Relaxed structures from a DFT study of an O vacancy near the interface of amorphous HfO2 on amorphous SiO2

They can include metastable forms and reference structures, such as a clean host or a free molecule. Learned potentials proposed many of the starting structures, and made any amorphous part.

A periodic cell (Hf40O149Si35, charge +1, net moment 1 μB), relaxed in r2SCAN:
224
Lattice="11 0 0 0 11 0 0 0 24.3671" pbc="T T T"
O 7.054 3.647 0.105
Hf 8.042 7.348 0.134
Si 8.031 2.334 0.178
Hf 3.261 10.719 0.256
O 0.785 8.615 0.476
O 1.189 3.276 0.582
O 7.07 1.197 0.91
Hf 4.339 7.587 0.925
O 9.353 2.787 1.051
Hf 10.613 4.662 1.142
O 1.545 0.233 1.325
O 8.734 5.738 1.329
O 6.26 8.021 1.267
Hf 10.794 10.216 1.254
O 9.055 8.669 1.45
Hf 7.338 10.075 1.517
O 3.964 0.838 1.866
O 3.399 9.244 1.901
O 9.137 0.161 1.996
Hf 2.245 2.12 2.07
O 0.605 5.95 2.341
O 4.205 3.302 2.404
O 3.426 6.69 2.486
Hf 5.696 1.91 2.612
O 7.428 2.936 2.912
O 5.864 10.79 2.894
O 0.308 1.716 3.032
Hf 7.841 4.919 3.013
O 0.245 9.099 2.992
Hf 9.334 1.924 3.101
O 9.827 4.175 3.212
Hf 1.687 7.644 3.279
O 1.822 3.685 3.405
O 7.673 9.267 3.385
O 5.896 5.428 3.457
Hf 9.408 8.294 3.548
Hf 3.714 10.47 3.515
Hf 3.873 4.949 3.57
O 2.621 1.082 3.959
O 8.256 6.656 4.038
O 8.299 0.644 4.401
Hf 0.377 5.067 4.364
O 2.772 8.814 4.519
O 5.479 1.71 4.589
O 2.225 6.04 4.642
O 10.952 7.131 4.576
Hf 6.706 10.241 4.853
Hf 1.183 2.096 5.001
O 10.038 2.44 5.21
O 4.712 10.264 5.209
O 3.954 3.952 5.332
O 7.584 4.441 5.269
Hf 6.598 6.343 5.38
O 6.189 8.301 5.358
O 9.363 9.007 5.482
O 0.352 0.26 5.638
O 4.576 6.362 5.648
O 1.318 3.965 5.846
Hf 9.299 0.414 6.125
O 10.158 5.322 6.074
Hf 4.201 8.435 6.15
Hf 4.543 2.238 6.263
Hf 8.955 3.711 6.467
Hf 9.93 7.315 6.53
O 2.52 1.71 6.617
Hf 2.839 5.257 6.607
O 7.407 10.684 6.718
O 7.928 6.7 6.952
Hf 1.014 10.151 7.128
O 8.47 1.887 7.2
O 2.956 9.869 7.211
O 0.657 8.152 7.255
O 4.996 0.645 7.481
O 6.035 2.93 7.539
O 3.225 7.103 7.549
O 9.992 10.383 7.789
O 5.158 8.808 7.911
O 3.491 3.777 7.96
O 0.107 2.987 8.083
O 1.308 5.564 8.072
Hf 6.869 1.006 8.213
O 8.879 4.335 8.416
O 5.672 5.774 8.418
Hf 1.94 2.287 8.503
O 1.156 0.373 8.728
O 9.833 6.77 8.756
Hf 7.758 6.055 8.941
Hf 4.061 10.475 8.885
Hf 1.755 7.409 9
Hf 10.842 4.625 9.142
Hf 5.231 3.916 9.187
Hf 4.859 7.458 9.332
O 3.504 1.439 9.507
O 6.129 10.518 9.541
O 3.174 8.76 9.621
O 8.518 1.048 9.672
O 6.935 7.679 9.779
O 0.399 8.857 9.843
Hf 10.251 10.753 9.755
O 6.069 2.182 10.065
O 3.318 6.255 10.084
O 7.004 4.547 10.177
O 1.442 3.604 10.293
Hf 8.069 2.848 10.598
O 0.752 6.246 10.623
Hf 10.131 7.537 10.658
O 9.043 9.292 10.672
O 4.085 3.827 10.949
O 9.877 3.753 10.868
Hf 7.037 9.445 10.911
O 10.944 0.971 11.098
O 5.158 8.417 11.282
O 4.001 10.736 11.286
Hf 4.265 1.804 11.416
Hf 2.563 5.104 11.492
Hf 0.31 2.694 11.866
Si 4.183 9.392 12.147
O 7.242 10.858 12.249
O 2.438 2.042 12.331
O 7.959 2.378 12.466
O 9.855 7.199 12.784
O 2.84 8.734 12.769
O 5.478 1.693 12.948
O 1.03 4.414 13.024
Si 7.013 1.209 13.096
O 3.471 5.923 13.068
O 7.32 8.197 13.056
O 5.1 9.713 13.482
Si 8.428 7.222 13.717
Si 1.898 1.51 13.803
O 0.366 1.963 13.752
O 2.06 10.929 13.87
O 7.81 5.81 14.121
Si 2.18 9.371 14.113
Si 6.12 8.685 14.171
O 0.69 8.751 14.197
O 9.691 4.103 14.301
Si 10.731 7.51 14.29
Si 4.327 6.02 14.421
Si 0.272 4.544 14.484
O 5.383 7.29 14.47
O 7.424 0.95 14.634
O 5.084 4.591 14.621
O 0.412 6.167 14.747
O 2.821 2.216 14.895
O 9.29 7.843 14.968
Si 8.428 4.679 15.156
O 7.019 9.417 15.297
O 3.015 9.124 15.462
O 7.222 3.755 15.725
O 3.47 6.232 15.796
Si 7.694 10.858 15.77
O 0.768 3.907 15.875
Si 5.602 3.845 15.972
O 9.269 10.898 16.185
O 4.966 2.375 16.272
Si 3.406 1.941 16.375
O 9.139 5.377 16.419
O 3.046 0.424 16.773
O 0.328 1.435 16.83
Si 3.324 9.847 16.889
O 6.97 0.248 17.148
Si 0.932 2.926 17.155
O 5.068 4.737 17.238
Si 4.171 6.104 17.26
O 4.862 9.81 17.289
Si 10.022 0.657 17.42
O 2.535 2.843 17.407
O 5.248 7.271 17.549
Si 8.945 5.703 17.985
O 2.483 9.024 17.984
Si 6.12 10.31 18.13
O 9.16 1.82 18.183
O 7.617 6.536 18.171
O 3.039 6.376 18.389
O 0.187 3.438 18.506
O 10.21 6.558 18.483
Si 6.419 7.444 18.649
O 6.909 8.979 18.598
O 10.377 10.57 18.569
O 8.738 4.337 18.805
Si 9.695 3.077 19.069
Si 2.628 7.817 19.065
O 5.833 0.177 19.454
O 1.209 7.64 19.746
Si 10.67 7.236 19.873
O 5.949 6.999 20.136
Si 9.852 10.198 20.065
O 3.707 8.293 20.192
O 9.838 8.59 20.201
O 8.357 10.753 20.317
Si 6.93 0.453 20.613
O 9.627 2.791 20.671
O 7.134 2.04 20.766
O 10.452 6.158 21.07
Si 4.755 7.474 21.132
O 10.861 10.889 21.136
Si 8.296 2.786 21.609
O 3.932 6.222 21.735
O 7.769 4.261 22.004
O 6.31 10.893 21.983
O 5.427 8.421 22.282
O 1.045 7.489 22.527
Si 0.4 0.299 22.597
O 0.956 1.841 22.608
Si 10.671 6.567 22.63
O 5.189 4.172 22.732
O 2.583 4.076 22.798
Si 3.867 5.098 22.917
O 1.713 10.255 22.928
O 8.512 1.99 23.023
Si 6.114 9.701 23.021
O 9.433 7.438 23.143
Si 6.685 4.587 23.175
Si 1.931 2.779 23.528
Si 1.609 8.632 23.479
O 6.775 6.126 23.579
O 10.836 5.339 23.676
O 3.186 8.581 23.848
O 7.492 9.343 23.814
O 10.4 10.953 23.788
O 3.038 1.763 24.15
O 3.925 5.895 24.317
O 5.202 10.25 24.256

A periodic cell (Hf40O149Si35), relaxed in r2SCAN:
224
Lattice="11 0 0 0 11 0 0 0 24.3671" pbc="T T T"
O 7.02 3.716 0.059
Hf 8.027 7.376 0.146
Si 7.975 2.399 0.179
Hf 3.305 10.781 0.232
O 1.187 3.284 0.567
O 0.794 8.743 0.573
O 7.007 1.287 0.926
Hf 4.321 7.611 0.908
O 9.287 2.827 1.08
Hf 10.582 4.636 1.151
O 6.232 8.03 1.217
O 1.622 0.287 1.276
O 9.032 8.742 1.392
Hf 10.802 10.414 1.369
O 8.701 5.863 1.506
Hf 7.246 10.114 1.477
O 3.971 0.916 1.878
O 3.434 9.301 1.882
O 8.997 0.167 1.98
Hf 2.213 2.123 2.075
O 0.642 5.889 2.282
O 4.153 3.404 2.533
O 3.438 6.724 2.487
Hf 5.639 1.98 2.709
O 0.151 1.44 2.914
O 5.825 10.819 2.934
O 7.36 3.042 2.985
O 0.186 9.161 2.998
Hf 9.223 1.905 3.107
O 9.804 4.144 3.231
Hf 7.891 4.998 3.231
Hf 1.622 7.661 3.213
O 7.521 9.144 3.289
O 1.52 3.49 3.418
Hf 9.322 8.302 3.395
Hf 3.715 10.48 3.508
Hf 3.991 5.104 3.696
O 5.967 5.52 3.665
O 2.528 1.028 3.93
Hf 0.377 5.014 4.326
O 8.346 6.69 4.345
O 8.158 0.611 4.363
O 10.916 7.135 4.396
O 2.728 8.787 4.471
O 5.327 1.717 4.639
O 2.179 6.004 4.598
Hf 6.67 10.099 4.851
Hf 1.102 1.997 4.996
O 9.982 2.333 5.175
O 4.681 10.181 5.22
O 3.846 3.901 5.341
O 9.25 9.123 5.296
O 7.644 4.444 5.465
O 6.146 8.176 5.461
O 4.464 6.3 5.599
O 0.267 0.176 5.67
Hf 6.526 6.229 5.729
O 1.24 3.894 5.832
O 10.168 5.327 6.014
Hf 9.181 0.363 6.082
Hf 4.103 8.377 6.14
Hf 9.811 7.331 6.19
Hf 4.422 2.213 6.35
O 2.396 1.651 6.63
Hf 9.098 3.635 6.583
Hf 2.714 5.168 6.607
O 7.287 10.659 6.701
O 8.068 6.811 7.087
O 8.352 1.857 7.155
O 0.403 8.066 7.18
Hf 0.823 10.105 7.213
O 2.766 9.725 7.34
O 3.093 7.041 7.445
O 4.866 0.566 7.531
O 5.883 2.897 7.604
O 9.803 10.338 7.769
O 5.064 8.734 7.898
O 10.993 3.046 8.038
O 3.383 3.704 7.959
O 1.187 5.535 8.043
O 5.808 5.775 8.062
Hf 6.748 0.985 8.231
Hf 1.811 2.243 8.529
O 8.809 4.271 8.484
O 0.896 0.439 8.709
Hf 1.643 7.426 8.827
Hf 7.751 6.024 8.95
Hf 4.015 10.347 8.954
Hf 5.085 4.009 9.251
Hf 10.812 4.627 9.288
Hf 4.885 7.375 9.355
O 3.325 1.278 9.517
O 9.686 6.434 9.53
O 8.421 1.119 9.648
O 6.074 10.449 9.577
O 3.167 8.498 9.668
O 0.392 8.923 9.675
Hf 10.084 10.797 9.746
O 6.926 7.592 9.826
O 3.784 5.785 9.924
O 5.951 2.203 10.061
O 6.858 4.621 10.196
O 1.369 3.536 10.304
O 1.066 6.263 10.514
Hf 7.959 2.899 10.594
O 9.05 9.27 10.681
O 9.816 3.709 10.941
O 3.977 3.642 11.027
Hf 10.401 7.681 10.987
Hf 7.047 9.366 11.003
O 10.814 0.931 11.142
O 5.111 8.325 11.287
O 3.902 10.584 11.281
Hf 4.189 1.666 11.409
Hf 2.584 5.076 11.474
Hf 0.261 2.626 11.939
O 7.323 10.93 12.135
Si 4.196 9.303 12.223
O 2.361 1.88 12.348
O 7.825 2.46 12.462
O 0.423 7.759 12.635
O 5.411 1.567 12.937
O 7.323 8.234 12.911
O 1.056 4.364 13.017
O 3.493 5.943 12.994
O 2.941 8.698 13.033
Si 6.981 1.198 13.063
Si 8.575 7.096 13.119
O 5.259 9.715 13.409
O 0.333 1.905 13.808
Si 1.863 1.427 13.86
O 7.809 5.875 13.946
O 2.005 10.859 14.031
Si 6.248 8.639 14.112
Si 0.072 7.595 14.201
O 9.699 4.172 14.312
Si 4.356 6.06 14.349
O 9.476 7.823 14.336
O 5.439 7.282 14.376
Si 2.33 9.347 14.401
Si 0.286 4.578 14.485
O 7.454 0.901 14.578
O 5.055 4.607 14.56
O 0.467 6.148 14.776
O 2.823 2.174 14.9
O 0.991 8.67 14.971
Si 8.41 4.856 15.055
O 7.106 9.355 15.282
O 3.432 9.291 15.579
O 7.247 3.873 15.656
O 3.535 6.339 15.739
Si 7.693 10.827 15.74
O 0.741 3.864 15.862
Si 5.638 3.925 15.916
O 5.013 2.457 16.23
O 9.239 10.896 16.25
O 9.011 5.635 16.344
Si 3.466 2.006 16.372
O 3.211 0.517 16.907
O 0.371 1.397 16.864
O 6.837 0.245 17.04
Si 0.961 2.911 17.143
Si 3.405 9.938 17.056
O 5.097 4.814 17.181
Si 4.291 6.235 17.18
O 2.567 2.907 17.38
O 5.484 7.306 17.407
Si 10.058 0.626 17.452
O 4.799 9.753 17.777
Si 8.97 5.736 17.945
O 2.361 9.132 17.99
Si 6.201 10.35 18.201
O 9.203 1.766 18.253
O 3.207 6.568 18.337
O 0.241 3.409 18.513
O 7.722 6.549 18.469
O 10.284 6.504 18.478
O 8.785 4.29 18.624
Si 6.506 7.529 18.641
O 7.084 9.043 18.573
O 10.416 10.538 18.602
Si 9.739 3.08 19.047
Si 2.623 7.923 19.05
O 5.997 0.266 19.495
O 1.25 7.565 19.753
Si 10.705 7.199 19.869
O 5.858 7.17 20.083
Si 9.911 10.177 20.103
O 3.617 8.445 20.235
O 9.896 8.566 20.218
O 8.439 10.754 20.433
Si 7.04 0.514 20.682
O 9.676 2.908 20.671
O 7.223 2.102 20.787
O 10.486 6.154 21.098
Si 4.689 7.6 21.11
O 10.915 10.878 21.175
Si 8.359 2.882 21.622
O 3.903 6.318 21.712
O 7.793 4.348 21.987
O 6.345 10.988 22.033
O 5.386 8.522 22.27
Si 0.419 0.342 22.631
O 0.977 1.883 22.594
O 5.184 4.255 22.648
O 1.011 7.53 22.628
Si 10.646 6.592 22.653
O 2.575 4.134 22.778
Si 3.857 5.167 22.869
O 8.542 2.081 23.042
Si 6.128 9.754 23.018
O 1.726 10.303 22.967
Si 6.673 4.655 23.131
O 9.397 7.459 23.132
Si 1.955 2.82 23.51
O 6.762 6.185 23.554
Si 1.582 8.696 23.555
O 10.754 5.353 23.704
O 10.431 0.045 23.847
O 7.497 9.361 23.792
O 3.178 8.63 23.858
O 3.087 1.816 24.102
O 3.917 5.931 24.286
O 5.263 10.298 24.298

A periodic cell (Hf40O149Si35, charge +2), relaxed in r2SCAN:
224
Lattice="11 0 0 0 11 0 0 0 24.3671" pbc="T T T"
O 7.043 3.683 0.095
Hf 8.043 7.363 0.085
Si 8 2.359 0.171
Hf 3.268 10.756 0.222
O 0.769 8.669 0.448
O 1.201 3.271 0.566
O 7.035 1.237 0.926
Hf 4.345 7.616 0.887
O 9.331 2.802 1.041
Hf 10.627 4.657 1.109
O 6.266 8.021 1.235
Hf 10.795 10.287 1.223
O 1.568 0.265 1.277
O 8.745 5.787 1.353
O 9.048 8.706 1.383
Hf 7.286 10.086 1.468
O 3.959 0.871 1.857
O 3.355 9.244 1.902
O 9.093 0.16 1.962
Hf 2.228 2.122 2.065
O 0.646 5.934 2.289
O 4.206 3.356 2.465
O 3.469 6.702 2.468
Hf 5.683 1.942 2.626
O 7.41 2.992 2.928
O 0.25 9.135 2.934
O 5.833 10.797 2.891
O 0.27 1.631 2.991
Hf 7.899 4.954 3.034
Hf 9.308 1.913 3.066
O 9.838 4.172 3.199
Hf 1.709 7.681 3.202
O 7.623 9.239 3.323
O 1.719 3.612 3.424
Hf 9.392 8.33 3.41
O 5.96 5.494 3.513
Hf 3.711 10.473 3.499
Hf 3.96 5.032 3.619
O 2.605 1.07 3.952
O 8.326 6.684 4.125
Hf 0.413 5.065 4.304
O 8.257 0.646 4.364
O 10.967 7.169 4.458
O 2.755 8.802 4.512
O 5.457 1.701 4.599
O 2.235 6.035 4.606
Hf 6.691 10.222 4.818
Hf 1.164 2.075 4.984
O 10.038 2.389 5.179
O 4.694 10.24 5.209
O 3.921 3.937 5.348
O 7.616 4.464 5.348
O 9.367 9.104 5.341
Hf 6.611 6.339 5.418
O 6.194 8.288 5.38
O 4.571 6.341 5.605
O 0.348 0.233 5.659
O 1.287 3.957 5.855
O 10.185 5.353 5.989
Hf 9.275 0.407 6.079
Hf 4.181 8.413 6.136
Hf 4.507 2.212 6.261
Hf 9.919 7.369 6.263
Hf 9.043 3.7 6.457
O 2.486 1.704 6.623
Hf 2.779 5.22 6.596
O 7.38 10.687 6.684
O 8.037 6.785 6.983
O 8.445 1.893 7.17
Hf 0.94 10.116 7.158
O 0.478 8.094 7.304
O 2.888 9.806 7.285
O 3.115 7.095 7.441
O 4.97 0.608 7.489
O 5.97 2.909 7.553
O 9.919 10.37 7.777
O 5.141 8.731 7.916
O 3.435 3.778 7.983
O 0.059 3.009 8.108
O 1.231 5.568 8.149
Hf 6.855 0.998 8.184
O 5.686 5.779 8.318
O 8.888 4.373 8.364
Hf 1.894 2.281 8.499
O 1.051 0.397 8.708
Hf 7.7 6.011 8.854
Hf 4.074 10.44 8.901
Hf 1.806 7.394 8.981
Hf 5.18 3.926 9.181
Hf 10.812 4.612 9.245
Hf 4.916 7.438 9.4
O 3.432 1.382 9.503
O 9.627 6.516 9.513
O 6.168 10.464 9.517
O 8.49 1.068 9.667
O 3.243 8.684 9.67
Hf 10.202 10.818 9.735
O 0.48 8.895 9.838
O 7 7.58 9.878
O 3.43 6.144 9.996
O 6.023 2.174 10.057
O 6.981 4.547 10.151
O 1.398 3.617 10.338
Hf 8.003 2.832 10.634
O 9.098 9.304 10.717
O 0.953 6.365 10.756
O 9.813 3.75 10.925
Hf 10.359 7.679 10.874
Hf 7.079 9.434 10.924
O 4.068 3.787 10.952
O 10.901 0.996 11.105
O 5.217 8.404 11.323
O 4.028 10.699 11.259
Hf 4.221 1.779 11.408
Hf 2.585 5.113 11.507
Hf 0.279 2.7 11.921
Si 4.216 9.381 12.161
O 7.227 10.864 12.235
O 2.404 2.016 12.331
O 7.882 2.386 12.499
O 2.864 8.729 12.77
O 9.876 7.204 12.898
O 5.415 1.652 12.951
Si 6.953 1.193 13.115
O 1.048 4.412 13.06
O 3.512 5.93 13.057
O 7.37 8.216 13.118
O 5.119 9.722 13.499
Si 1.895 1.494 13.82
O 0.357 1.937 13.782
Si 8.45 7.254 13.839
O 2.069 10.915 13.877
Si 2.212 9.36 14.124
O 7.831 5.833 14.196
O 0.722 8.732 14.213
Si 6.13 8.692 14.202
O 9.707 4.11 14.304
Si 4.352 6.016 14.426
Si 10.764 7.502 14.407
Si 0.291 4.535 14.525
O 5.398 7.292 14.47
O 7.368 0.931 14.645
O 5.112 4.59 14.62
O 0.447 6.152 14.822
O 2.824 2.219 14.892
O 9.329 7.854 15.087
Si 8.449 4.663 15.19
O 7.019 9.412 15.34
O 3.058 9.108 15.46
O 7.236 3.742 15.74
O 3.48 6.223 15.788
Si 7.681 10.867 15.797
O 0.771 3.873 15.903
Si 5.615 3.841 15.979
O 9.261 10.933 16.174
O 4.977 2.37 16.261
Si 3.418 1.937 16.371
O 9.182 5.329 16.453
O 3.059 0.415 16.746
O 0.343 1.412 16.866
Si 3.338 9.843 16.889
O 6.971 0.258 17.18
Si 0.948 2.901 17.19
O 5.068 4.731 17.238
Si 4.173 6.099 17.259
O 4.869 9.802 17.306
Si 10.011 0.661 17.431
O 2.554 2.825 17.418
O 5.252 7.266 17.545
Si 8.961 5.699 18.007
O 2.471 9.026 17.965
O 7.615 6.515 18.145
Si 6.125 10.3 18.148
O 9.164 1.837 18.191
O 3.033 6.38 18.377
O 0.21 3.423 18.539
O 10.212 6.587 18.479
Si 6.431 7.436 18.638
O 6.93 8.97 18.588
O 10.318 10.55 18.567
O 8.769 4.351 18.856
Si 9.713 3.076 19.095
Si 2.629 7.825 19.051
O 5.818 0.152 19.476
O 1.215 7.661 19.747
Si 10.679 7.25 19.873
O 5.965 7.007 20.131
Si 9.825 10.196 20.077
O 3.721 8.309 20.16
O 9.837 8.59 20.231
O 8.329 10.735 20.366
Si 6.907 0.457 20.632
O 9.631 2.769 20.692
O 7.125 2.045 20.752
O 10.478 6.155 21.058
Si 4.759 7.488 21.107
O 10.853 10.913 21.113
Si 8.285 2.783 21.604
O 3.927 6.241 21.706
O 7.769 4.264 21.989
O 6.258 10.937 22.01
O 5.411 8.439 22.27
O 1.065 7.492 22.528
Si 0.403 0.334 22.562
O 0.969 1.871 22.575
Si 10.692 6.57 22.612
O 5.183 4.191 22.712
O 2.578 4.107 22.787
Si 3.866 5.123 22.89
O 1.711 10.285 22.896
O 8.473 1.988 23.024
Si 6.102 9.71 23.011
Si 6.68 4.602 23.149
O 9.453 7.441 23.122
Si 1.948 2.794 23.499
O 6.78 6.144 23.539
Si 1.603 8.668 23.456
O 10.837 5.337 23.659
O 10.406 0.012 23.763
O 3.182 8.63 23.832
O 7.496 9.351 23.772
O 3.067 1.778 24.099
O 3.928 5.933 24.286
O 5.23 10.224 24.304

A periodic cell (Hf40O149Si35, charge +2), relaxed in r2SCAN:
224
Lattice="11 0 0 0 11 0 0 0 24.3671" pbc="T T T"
O 7.038 3.709 0.112
Hf 8.074 7.381 0.113
Si 7.998 2.39 0.213
Hf 3.326 10.77 0.221
O 0.832 8.707 0.515
O 1.238 3.282 0.559
O 7.029 1.266 0.944
Hf 4.379 7.614 0.893
O 9.332 2.831 1.075
Hf 10.653 4.636 1.14
O 6.294 8.04 1.236
O 1.633 0.278 1.275
Hf 10.834 10.353 1.282
O 8.769 5.819 1.401
O 9.074 8.739 1.378
Hf 7.289 10.1 1.456
O 9.078 0.175 1.947
O 3.997 0.894 1.859
O 3.419 9.267 1.884
Hf 2.258 2.129 2.056
O 0.674 5.928 2.287
O 4.207 3.381 2.492
O 3.479 6.714 2.464
Hf 5.687 1.96 2.647
O 0.248 1.551 2.943
O 7.413 3.014 2.944
O 5.846 10.801 2.893
O 0.248 9.161 2.96
Hf 9.298 1.908 3.074
Hf 7.925 4.968 3.075
O 9.85 4.168 3.219
Hf 1.691 7.679 3.182
O 7.612 9.214 3.298
O 1.644 3.567 3.405
Hf 9.39 8.327 3.39
O 5.993 5.52 3.53
Hf 3.728 10.477 3.487
Hf 4.005 5.076 3.639
O 2.608 1.068 3.934
O 8.352 6.69 4.195
O 8.232 0.63 4.344
Hf 0.424 5.056 4.306
O 10.968 7.164 4.426
O 2.756 8.796 4.483
O 5.441 1.695 4.606
O 2.24 6.026 4.597
Hf 6.691 10.187 4.804
Hf 1.151 2.044 4.955
O 10.031 2.352 5.156
O 4.697 10.215 5.199
O 3.899 3.92 5.328
O 9.348 9.111 5.311
O 7.638 4.454 5.366
O 6.193 8.257 5.378
Hf 6.619 6.315 5.472
O 0.333 0.201 5.618
O 4.568 6.316 5.572
O 1.276 3.927 5.836
O 10.19 5.345 5.98
Hf 9.259 0.383 6.051
Hf 4.169 8.387 6.103
Hf 9.885 7.351 6.218
Hf 4.475 2.204 6.257
Hf 9.076 3.671 6.465
O 2.457 1.675 6.596
Hf 2.759 5.19 6.584
O 7.361 10.668 6.67
O 8.048 6.785 7.013
O 8.424 1.873 7.138
Hf 0.911 10.084 7.117
O 0.456 8.056 7.26
O 2.857 9.761 7.269
O 3.123 7.062 7.419
O 4.933 0.589 7.468
O 5.946 2.888 7.543
O 9.9 10.333 7.728
O 5.115 8.711 7.884
O 3.415 3.74 7.955
O 0.025 3.012 8.071
O 1.21 5.538 8.095
Hf 6.825 0.987 8.151
O 5.686 5.746 8.262
O 8.871 4.343 8.354
Hf 1.85 2.261 8.465
O 1.018 0.384 8.652
Hf 7.703 5.971 8.871
Hf 1.778 7.377 8.917
Hf 4.034 10.417 8.87
Hf 5.153 3.915 9.164
Hf 10.786 4.618 9.253
Hf 4.89 7.401 9.352
O 3.388 1.36 9.485
O 6.124 10.443 9.467
O 8.46 1.049 9.627
O 9.557 6.419 9.644
O 3.235 8.639 9.666
Hf 10.18 10.797 9.682
O 6.936 7.545 9.84
O 0.494 8.895 9.776
O 3.447 6.072 9.948
O 5.985 2.146 10.044
O 6.948 4.513 10.146
O 1.367 3.568 10.309
Hf 7.976 2.794 10.62
O 0.949 6.307 10.611
O 9.076 9.275 10.594
Hf 7.075 9.392 10.812
O 9.793 3.666 10.89
O 4.034 3.753 10.928
Hf 10.395 7.714 10.894
O 10.892 0.932 11.074
O 3.958 10.682 11.222
O 5.21 8.393 11.333
Hf 4.193 1.762 11.379
Hf 2.508 5.069 11.411
Hf 0.257 2.633 11.908
Si 4.19 9.388 12.128
O 7.21 10.818 12.111
O 2.384 2.014 12.342
O 7.879 2.312 12.487
O 10.512 7.629 12.837
O 5.405 1.591 12.924
O 2.934 8.721 12.899
Si 6.937 1.105 13.032
O 0.846 4.404 13.016
O 3.315 5.852 13.026
O 7.438 8.164 13.164
O 5.16 9.794 13.445
O 0.316 1.831 13.748
Si 1.874 1.47 13.827
O 2.153 10.906 13.936
Si 6.025 8.584 13.977
O 5.237 7.245 14.22
O 9.477 4.343 14.277
Si 4.193 5.978 14.35
Si 2.431 9.388 14.311
Si 10.959 7.639 14.379
O 7.391 0.662 14.524
Si 0.108 4.62 14.471
O 4.992 4.589 14.593
Si 8.187 7.799 14.61
O 1.088 8.675 14.771
O 2.767 2.233 14.907
O 0.321 6.176 14.88
O 7.789 6.291 14.912
O 9.611 8.226 15.119
O 7.124 9.045 15.303
Si 8.384 4.827 15.382
O 3.458 9.293 15.561
O 3.405 6.308 15.734
O 0.583 3.807 15.779
O 7.142 3.854 15.756
Si 7.62 10.746 15.782
Si 5.524 3.915 15.981
O 4.897 2.454 16.308
Si 3.339 2.011 16.4
O 9.104 10.863 16.363
O 9.257 5.101 16.692
O 6.566 0.086 16.905
O 3.066 0.498 16.865
O 0.216 1.412 16.876
Si 0.8 2.935 17.119
Si 3.309 9.928 17.058
O 4.984 4.831 17.216
Si 4.145 6.226 17.186
O 2.405 2.91 17.375
O 5.295 7.359 17.363
Si 9.944 0.651 17.536
O 2.256 9.06 17.921
O 4.617 9.801 17.947
O 7.57 6.49 18.105
Si 8.911 5.64 18.166
Si 6.079 10.315 18.234
O 9.076 1.807 18.305
O 3.064 6.518 18.343
O 0.08 3.469 18.478
Si 6.409 7.481 18.541
O 6.987 9.003 18.515
O 10.121 6.586 18.6
O 10.328 10.55 18.648
Si 2.553 7.908 19.045
O 8.666 4.342 19.081
Si 9.659 3.074 19.17
O 6.066 0.329 19.45
O 1.183 7.628 19.777
O 5.857 7.091 20.008
Si 10.654 7.244 19.962
O 3.613 8.392 20.187
Si 9.89 10.198 20.175
O 9.845 8.596 20.336
O 8.428 10.775 20.524
Si 7.029 0.544 20.713
O 7.215 2.129 20.842
O 9.728 2.761 20.769
O 10.495 6.14 21.136
Si 4.705 7.559 21.06
O 10.972 10.899 21.15
Si 8.389 2.839 21.692
O 3.937 6.285 21.688
O 6.27 10.985 22.014
O 7.889 4.324 22.072
O 5.429 8.493 22.195
Si 0.479 0.347 22.606
O 1.033 1.885 22.585
O 1.094 7.505 22.586
O 5.245 4.244 22.65
Si 10.727 6.578 22.677
O 2.634 4.125 22.776
Si 3.914 5.155 22.863
O 1.778 10.297 22.944
Si 6.132 9.727 22.987
O 8.531 2.01 23.09
Si 6.722 4.644 23.164
O 9.497 7.463 23.17
Si 2.008 2.818 23.501
Si 1.645 8.679 23.511
O 6.798 6.184 23.557
O 10.864 5.336 23.704
O 7.52 9.353 23.747
O 10.468 0.031 23.795
O 3.234 8.622 23.838
O 3.126 1.805 24.107
O 3.981 5.937 24.272
O 5.279 10.237 24.295
